Relaxed structures: R-3m KHoS2(10-14) on P4mm BaTiO3(210)

1 cell of KHoS2(10-14) on 1 of BaTiO3(210), with [1-210] along [001]; the film is strained by +3.2% and +1.0% in the plane and −0.6% along its normal. The learned potential PET-MAD placed the film on the substrate, for up to three pairs of terminations. DFT then relaxed up to 6 Å on each side of the interface, with the rest of the substrate held and the rest of the film rigid, and the same atoms of each slab alone.

The interface (11 Ba, 7 Ho, 7 K, 33 O, 14 S and 11 Ti atoms), relaxed in r2SCAN+rVV10:
83
Lattice="4.0379 0 0 0 8.891 0 0 0 51.84" pbc="T T F"
O 1.963 1.147 6.658
Ba 4.011 5.435 6.791
O 3.969 2.899 7.447
O 1.975 7.042 7.512
Ti 2.055 2.573 7.635
Ba 0.012 0.02 8.09
O 1.955 4.552 8.245
Ti 2.047 6.312 9.222
O 1.974 1.81 9.297
O 3.962 6.265 9.253
O 1.954 8.04 10.14
Ba 0.009 3.605 10.192
O 3.939 0.886 11.02
Ti 2.115 0.859 11.058
O 1.971 5.321 11.059
O 1.974 2.667 11.929
Ba 0.013 7.113 11.929
O 1.974 0 12.818
Ti 2.087 4.446 12.818
O 3.953 4.446 12.818
Ba 0.013 1.778 13.707
O 1.974 6.224 13.707
O 1.974 3.556 14.596
Ti 2.087 8.002 14.596
O 3.953 8.002 14.596
O 1.974 0.889 15.485
Ba 0.013 5.335 15.485
Ti 2.087 2.667 16.374
O 3.953 2.667 16.374
O 1.974 7.113 16.374
Ba 0.013 0 17.263
O 1.974 4.446 17.263
O 1.974 1.778 18.152
Ti 2.087 6.224 18.152
O 3.953 6.224 18.152
Ba 0.013 3.556 19.042
O 1.974 8.002 19.042
Ti 2.087 0.889 19.931
O 3.953 0.889 19.931
O 1.974 5.335 19.931
Ba 0.011 7.167 20.849
O 1.965 2.715 20.861
O 1.965 0.062 21.628
Ti 2.095 4.5 21.651
O 3.94 4.432 21.778
Ba 4.031 1.713 22.561
O 1.958 6.174 22.584
O 3.955 7.982 23.435
Ti 2.077 7.919 23.606
O 1.985 3.552 23.724
O 1.98 0.918 24.347
Ba 4.035 5.361 24.47
O 1.978 7.109 25.142
Ti 1.996 2.461 25.173
O 4.007 2.642 25.504
K 4.01 7.917 26.779
S 1.992 4.689 27.115
S 1.991 1.202 27.691
Ho 4.011 3.038 27.713
K 1.992 5.626 30.284
Ho 1.992 1.078 30.45
S 4.011 2.987 30.373
S 4.011 8.117 30.553
S 1.993 1.087 33.143
K 4.01 3.607 33.319
Ho 4.011 8.053 33.319
S 1.991 6.126 33.497
S 4.011 8.062 36.049
K 1.991 1.691 36.225
Ho 1.992 6.136 36.225
S 4.01 4.21 36.403
S 1.993 6.145 38.956
Ho 4.011 4.22 39.132
K 4.01 8.665 39.132
S 1.991 2.293 39.31
S 4.01 4.186 41.908
S 4.009 0.374 42.133
Ho 1.991 2.309 42.075
K 1.991 6.691 42.068
Ho 4.009 0.22 44.769
S 1.993 2.156 44.815
K 4.015 4.761 45.116
S 1.992 7.353 45.127

The strained slab of R-3m KHoS2(10-14) alone (7 Ho, 7 K and 14 S atoms), relaxed in r2SCAN+rVV10:
28
Lattice="4.0379 0 0 0 8.891 0 0 0 32" pbc="T T F"
S 1.996 4.861 7.129
K 4.014 7.487 7.113
S 1.996 1.206 7.441
Ho 4.015 3.118 7.503
S 4.014 2.962 10.105
Ho 1.995 1.044 10.171
K 1.996 5.558 10.177
S 4.014 8.075 10.334
S 1.993 1.067 12.918
K 4.011 3.587 13.094
Ho 4.011 8.032 13.093
S 1.991 6.106 13.271
S 4.012 8.042 15.824
K 1.992 1.67 16
Ho 1.992 6.116 16
S 4.01 4.189 16.178
S 1.993 6.125 18.73
Ho 4.011 4.199 18.906
K 4.011 8.645 18.906
S 1.991 2.273 19.084
S 4.011 4.166 21.682
Ho 1.992 2.288 21.849
K 1.992 6.67 21.843
S 4.01 0.354 21.908
Ho 4.01 0.2 24.544
S 1.994 2.136 24.589
K 4.015 4.741 24.891
S 1.993 7.333 24.902

The interface (11 Ba, 7 Ho, 7 K, 33 O, 14 S and 11 Ti atoms), relaxed in r2SCAN+rVV10:
83
Lattice="4.0379 0 0 0 8.891 0 0 0 53.76" pbc="T T F"
O 3.878 2.6 7.341
Ti 2.057 2.871 7.773
O 1.995 7.292 7.785
Ba 4.03 8.812 8.422
O 1.975 4.438 8.52
O 1.952 1.781 9.175
Ti 2.083 6.333 9.229
O 3.945 6.262 9.455
O 1.95 8.058 10.332
Ba 0.004 3.646 10.362
O 3.93 0.906 11.125
Ti 2.094 0.82 11.263
O 1.968 5.273 11.276
O 1.96 2.625 12.048
Ba 0.011 7.054 12.044
O 1.974 0 12.976
Ti 2.087 4.446 12.976
O 3.953 4.446 12.976
Ba 0.013 1.778 13.865
O 1.974 6.224 13.865
O 1.974 3.556 14.754
Ti 2.087 8.002 14.754
O 3.953 8.002 14.754
O 1.974 0.889 15.643
Ba 0.013 5.335 15.643
Ti 2.087 2.667 16.532
O 3.953 2.667 16.532
O 1.974 7.113 16.532
Ba 0.013 0 17.422
O 1.974 4.446 17.422
O 1.974 1.778 18.311
Ti 2.087 6.224 18.311
O 3.953 6.224 18.311
Ba 0.013 3.556 19.2
O 1.974 8.002 19.2
Ti 2.087 0.889 20.089
O 3.953 0.889 20.089
O 1.974 5.335 20.089
O 1.972 2.69 20.987
Ba 0.012 7.129 20.999
O 1.972 0.042 21.847
Ti 2.121 4.477 21.84
O 3.933 4.452 21.879
Ba 0.014 1.73 22.691
O 1.955 6.21 22.763
O 1.959 3.589 23.656
Ti 2.057 7.864 23.686
O 3.954 7.984 23.653
O 1.938 0.822 24.704
Ba 0.01 5.318 25.053
Ti 2.092 2.664 25.201
O 3.942 2.507 25.305
O 1.975 7.177 25.383
Ba 4.005 8.822 26.188
O 1.928 3.964 26.486
S 3.971 5.996 28.468
Ho 1.946 4.098 28.607
S 3.964 2.063 28.846
K 1.958 8.37 29.069
S 1.947 3.991 31.445
Ho 3.966 2.149 31.634
K 3.967 6.492 31.67
S 1.946 0.24 31.871
S 3.966 2.132 34.387
Ho 1.947 0.206 34.563
K 1.946 4.652 34.563
S 3.965 7.17 34.741
S 1.947 0.215 37.294
K 3.965 2.735 37.469
Ho 3.966 7.18 37.469
S 1.946 5.254 37.647
S 3.966 7.19 40.2
K 1.946 0.819 40.376
Ho 1.947 5.264 40.376
S 3.965 3.337 40.554
S 1.946 5.23 43.152
Ho 3.965 3.353 43.319
K 3.965 7.735 43.312
S 1.945 1.418 43.378
Ho 1.945 1.264 46.014
S 3.967 3.2 46.059
K 1.951 5.805 46.36
S 3.966 8.398 46.371
